Relaxed structures from a DFT study of the aqueous equilibrium [Ni(H2O)6]²⁺ + C6H6NO6³⁻ ⇌ [Ni(C6H6NO6)(H2O)2]⁻ + 4 H2O; ligand, in any protonation state: nitrilotriacetate

They can include metastable forms and fragments. Learned potentials proposed many of the starting structures.

A dissolved species (6 C, 10 H, 1 N, 1 Ni and 8 O atoms, charge -1, triplet), relaxed in B3LYP-D4 in a continuum of water:
26
pbc="F F F"
Ni -0.655 0.009 -0.923
N 0.621 -0.108 0.73
C 1.856 -0.781 0.26
C 1.854 -1.224 -1.208
O 0.835 -0.949 -1.921
O 2.865 -1.826 -1.624
C -0.121 -0.913 1.716
C -1 -1.986 1.052
O -1.383 -1.765 -0.147
O -1.333 -2.978 1.729
C 0.854 1.294 1.119
C 0.87 2.241 -0.092
O 0.244 1.859 -1.139
O 1.444 3.341 0.027
H 2.719 -0.111 0.39
H 2.057 -1.673 0.872
H -0.81 -0.255 2.265
H 0.55 -1.384 2.452
H 1.785 1.412 1.696
H 0.023 1.629 1.755
O -2.245 1.008 0.108
O -1.841 0.023 -2.665
H -1.318 -0.098 -3.474
H -2.46 1.876 -0.269
H -3.078 0.509 0.093
H -2.333 0.849 -2.802

A dissolved species (6 C, 12 H, 1 N, 1 Ni and 9 O atoms, charge -1, triplet), relaxed in B3LYP-D4 in a continuum of water:
29
pbc="F F F"
Ni -1.02 0.616 0.325
N 0.605 -0.399 -0.635
C 0.087 -1.774 -0.785
C -1.407 -1.771 -1.132
O -2.062 -0.71 -0.848
O -1.901 -2.793 -1.641
C 1.955 -0.371 -0.019
C 2.057 -0.972 1.395
O 1.393 -0.411 2.331
O 2.812 -1.952 1.559
C 0.684 0.272 -1.961
C 0.214 1.727 -1.953
O -0.659 2.042 -1.077
O 0.649 2.5 -2.828
H 0.194 -2.31 0.169
H 0.649 -2.338 -1.548
H 2.27 0.681 0.04
H 2.661 -0.906 -0.674
H 1.701 0.204 -2.374
H 0.019 -0.242 -2.672
O 0.096 1.781 1.694
O -1.251 -0.773 1.935
O -2.805 1.553 0.979
H 0.727 1.076 2.022
H 0.64 2.43 1.222
H -1.805 -0.396 2.635
H -0.341 -0.819 2.312
H -2.672 2.479 1.237
H -3.488 1.579 0.29

A dissolved species (6 C, 8 H, 1 N, 1 Ni and 7 O atoms, charge -1, triplet), relaxed in B3LYP-D4 in a continuum of water:
23
pbc="F F F"
Ni 0.943 -0.632 0.688
N -0.692 0.265 -0.229
C -1.142 1.327 0.696
C -0.062 1.772 1.693
O 0.909 0.964 1.912
O -0.215 2.858 2.278
C -0.168 0.796 -1.511
C 1.358 0.892 -1.596
O 2.041 0.222 -0.744
O 1.854 1.568 -2.514
C -1.656 -0.835 -0.433
C -0.952 -2.181 -0.664
O 0.239 -2.3 -0.201
O -1.578 -3.091 -1.231
H -1.967 0.94 1.312
H -1.521 2.203 0.15
H -0.606 1.78 -1.733
H -0.466 0.12 -2.328
H -2.253 -0.96 0.483
H -2.351 -0.627 -1.261
O 2.377 -1.633 1.782
H 2.811 -2.371 1.324
H 3.096 -1.078 2.126

A dissolved species (6 C, 10 H, 1 N, 1 Ni and 8 O atoms, charge -1, triplet), relaxed in B3LYP-D4 in a continuum of water:
26
pbc="F F F"
Ni 0.068 1.016 0.493
N -0.176 -0.824 -0.47
C -1.635 -1.014 -0.65
C -2.524 0.114 -0.113
O -1.962 1.119 0.433
O -3.757 -0.02 -0.245
C 0.536 -0.671 -1.751
C 0.449 0.763 -2.3
O 0.253 1.699 -1.453
O 0.621 0.938 -3.522
C 0.412 -1.807 0.457
C 0.208 -1.415 1.929
O 0.048 -0.173 2.184
O 0.259 -2.313 2.793
H -1.956 -1.944 -0.158
H -1.87 -1.129 -1.719
H 0.177 -1.383 -2.51
H 1.606 -0.869 -1.589
H 1.5 -1.836 0.3
H 0.022 -2.821 0.283
O 0.152 2.901 1.432
O 2.207 0.938 0.566
H 0.846 2.98 2.106
H -0.674 3.128 1.89
H 2.558 0.919 1.471
H 2.63 1.703 0.144

A dissolved species (6 C, 10 H, 1 N, 1 Ni and 8 O atoms, charge -1, triplet), relaxed in B3LYP-D4 in a continuum of water:
26
pbc="F F F"
Ni 0.356 1.011 -0.363
N -0.213 -0.909 0.236
C -1.309 -1.276 -0.678
C -1.127 -0.677 -2.082
O -0.42 0.383 -2.175
O -1.714 -1.223 -3.037
C 0.981 -1.773 0.069
C 2.219 -1.088 -0.522
O 2.16 0.163 -0.762
O 3.223 -1.8 -0.723
C -0.604 -0.755 1.649
C 0.242 0.305 2.373
O 0.773 1.217 1.652
O 0.323 0.249 3.615
H -1.435 -2.367 -0.752
H -2.25 -0.857 -0.291
H 1.281 -2.185 1.044
H 0.739 -2.632 -0.573
H -0.555 -1.71 2.196
H -1.643 -0.398 1.693
O -1.54 1.926 0.031
O 1.063 2.881 -1.031
H -1.914 2.375 -0.744
H 0.828 3.626 -0.454
H -1.497 2.605 0.724
H 2.032 2.907 -1.095

A dissolved species (6 C, 12 H, 1 N, 1 Ni and 9 O atoms, charge -1, triplet), relaxed in B3LYP-D4 in a continuum of water:
29
pbc="F F F"
Ni -0.093 -0.895 -0.847
N -0.332 0.546 0.722
C -1.302 -0.112 1.64
C -1.251 -1.639 1.613
O -0.853 -2.183 0.528
O -1.657 -2.267 2.61
C 0.849 0.966 1.517
C 1.989 1.625 0.72
O 2.299 2.799 1.007
O 2.581 0.92 -0.166
C -0.97 1.681 0.026
C -1.981 1.195 -1.02
O -1.852 -0.009 -1.431
O -2.846 1.993 -1.427
H -2.327 0.15 1.337
H -1.175 0.252 2.669
H 0.523 1.669 2.3
H 1.254 0.069 2.008
H -1.462 2.368 0.734
H -0.202 2.255 -0.513
O 1.838 -1.593 -0.341
O -0.205 -2.324 -2.407
O 0.909 0.407 -2.219
H 2.285 -0.713 -0.174
H 1.82 -2.051 0.513
H 0.298 -3.13 -2.207
H -1.111 -2.628 -2.576
H 1.314 -0.105 -2.937
H 1.66 0.751 -1.681

A dissolved species (6 C, 8 H, 1 N, 1 Ni and 7 O atoms, charge -1, triplet), relaxed in B3LYP-D4 in a continuum of water:
23
pbc="F F F"
Ni 1.129 0.051 0.698
N -0.613 -0.174 -0.416
C -1.266 -1.367 0.158
C -0.977 -1.514 1.66
O 0.087 -0.95 2.105
O -1.745 -2.203 2.351
C -0.18 -0.314 -1.822
C 1.239 0.208 -2.089
O 2.021 0.339 -1.081
O 1.574 0.422 -3.266
C -1.389 1.064 -0.166
C -0.58 2.224 0.423
O 0.549 1.944 0.958
O -1.079 3.362 0.398
H -0.846 -2.266 -0.319
H -2.352 -1.369 -0.018
H -0.155 -1.382 -2.085
H -0.885 0.176 -2.51
H -1.891 1.402 -1.084
H -2.177 0.851 0.572
O 2.888 0.086 1.78
H 3.697 -0.025 1.254
H 2.951 -0.564 2.499

A dissolved species (6 C, 10 H, 1 N, 1 Ni and 8 O atoms, charge -1, triplet), relaxed in B3LYP-D4 in a continuum of water:
26
pbc="F F F"
Ni 0.615 0.931 -0.191
N -0.626 -0.722 0.12
C 0.236 -1.888 -0.141
C 1.281 -1.611 -1.234
O 1.617 -0.393 -1.424
O 1.776 -2.583 -1.838
C -1.736 -0.605 -0.857
C -1.664 0.6 -1.802
O -0.705 1.426 -1.655
O -2.561 0.706 -2.662
C -1.085 -0.586 1.514
C -1.257 0.885 1.929
O -0.569 1.754 1.293
O -2.013 1.143 2.886
H 0.806 -2.119 0.771
H -0.35 -2.782 -0.404
H -2.697 -0.537 -0.324
H -1.787 -1.51 -1.48
H -2.021 -1.136 1.695
H -0.318 -1.002 2.183
O 1.745 2.663 -0.597
O 2.029 0.426 1.338
H 2.703 2.51 -0.647
H 2.161 1.135 1.987
H 1.509 3.064 -1.45
H 2.912 0.232 0.987

A dissolved species with 12 outer waters (6 C, 34 H, 1 N, 1 Ni and 20 O atoms, charge -1, triplet), relaxed in B3LYP-D4 in a continuum of water:
62
pbc="F F F"
Ni -0.506 0.573 0.093
N 0.634 0.25 1.846
C 1.945 -0.3 1.426
C 2.012 -0.725 -0.037
O 1.102 -0.305 -0.815
O 2.971 -1.437 -0.415
C -0.149 -0.72 2.631
C -0.879 -1.727 1.738
O -1.215 -1.335 0.57
O -1.154 -2.855 2.2
C 0.753 1.588 2.448
C 0.852 2.69 1.386
O 0.436 2.413 0.212
O 1.278 3.811 1.736
H 2.724 0.468 1.549
H 2.234 -1.148 2.063
H -0.936 -0.183 3.18
H 0.472 -1.253 3.367
H 1.61 1.661 3.137
H -0.157 1.805 3.025
O -2.164 1.409 1.067
O -1.472 0.703 -1.761
H -0.788 0.591 -2.463
H -2.351 2.345 0.785
H -2.952 0.872 0.836
H -1.847 1.597 -1.946
O -3.921 -0.646 0.359
H -4.206 -0.585 -0.566
H -3.053 -1.1 0.323
O 0.655 3.298 -2.388
H 0.803 2.439 -2.833
H 0.674 3.078 -1.427
O -0.512 5.679 0.827
H -0.228 6.063 -0.016
H 0.219 5.067 1.087
O -2.625 3.942 0.247
H -1.893 4.556 0.493
H -2.507 3.807 -0.72
O -2.059 3.318 -2.376
H -1.08 3.436 -2.5
H -2.479 3.592 -3.205
O 1.825 -3.035 -2.482
H 2.305 -2.474 -1.836
H 0.908 -3.097 -2.115
O 0.825 0.59 -3.326
H 1.021 -0.114 -3.988
H 1.139 0.205 -2.474
O 1.425 -1.664 -4.812
H 1.621 -2.186 -3.989
H 2.259 -1.646 -5.304
O 4.8 -2.446 1.372
H 5.488 -2.851 0.825
H 4.149 -2.079 0.725
O -0.761 -3.142 -1.527
H -0.897 -2.413 -0.885
H -0.963 -3.933 -0.979
O -0.307 -3.707 4.682
H -0.815 -4.516 4.84
H -0.613 -3.389 3.799
O -1.469 -4.982 0.465
H -0.787 -5.616 0.734
H -1.393 -4.238 1.11

A dissolved species with 12 outer waters (6 C, 34 H, 1 N, 1 Ni and 20 O atoms, charge -1, triplet), relaxed in B3LYP-D4 in a continuum of water:
62
pbc="F F F"
Ni 0.015 0.141 -0.17
N 1.152 -0.304 1.556
C 2.492 -0.728 1.089
C 2.548 -1.143 -0.38
O 1.601 -0.753 -1.14
O 3.532 -1.809 -0.766
C 0.42 -1.39 2.232
C -0.345 -2.284 1.249
O -0.733 -1.758 0.158
O -0.59 -3.47 1.569
C 1.205 0.97 2.293
C 1.285 2.166 1.339
O 0.965 1.97 0.124
O 1.617 3.281 1.807
H 3.196 0.111 1.187
H 2.883 -1.547 1.711
H -0.345 -0.95 2.889
H 1.085 -2.005 2.856
H 2.046 1.007 3.004
H 0.278 1.095 2.869
O -1.623 0.885 0.927
O -0.812 0.647 -1.999
H -1.079 -0.099 -2.589
H -1.715 1.865 0.874
H -2.471 0.542 0.546
H -1.584 1.261 -1.952
O 0.492 -4.722 3.758
H 0.094 -4.236 2.995
H -0.211 -4.751 4.424
O -1.447 -1.509 -3.582
H -0.642 -2.07 -3.442
H -1.557 -1.413 -4.539
O 0.737 3.794 -1.894
H 0.853 3.104 -1.196
H -0.054 3.517 -2.381
O 0.695 -2.856 -2.662
H 0.945 -2.093 -2.089
H 1.56 -3.099 -3.062
O -2.099 3.584 0.591
H -1.334 4.221 0.586
H -2.772 3.975 1.167
O 0.093 5.186 0.463
H 0.704 4.612 0.982
H 0.293 4.93 -0.464
O -2.967 -2.236 -1.347
H -2.173 -2.205 -0.762
H -2.595 -2.041 -2.232
O 3.423 -3.119 -3.179
H 3.505 -2.584 -2.348
H 3.753 -2.54 -3.883
O -2.904 2.379 -1.73
H -3.151 2.987 -2.442
H -2.655 2.941 -0.956
O -0.281 -4.873 -0.936
H -0.454 -4.429 -0.081
H 0.061 -4.16 -1.52
O 2.179 3.628 4.476
H 2.254 4.587 4.586
H 1.979 3.501 3.517
O -3.934 0.138 -0.337
H -3.649 -0.7 -0.778
H -3.767 0.851 -0.987
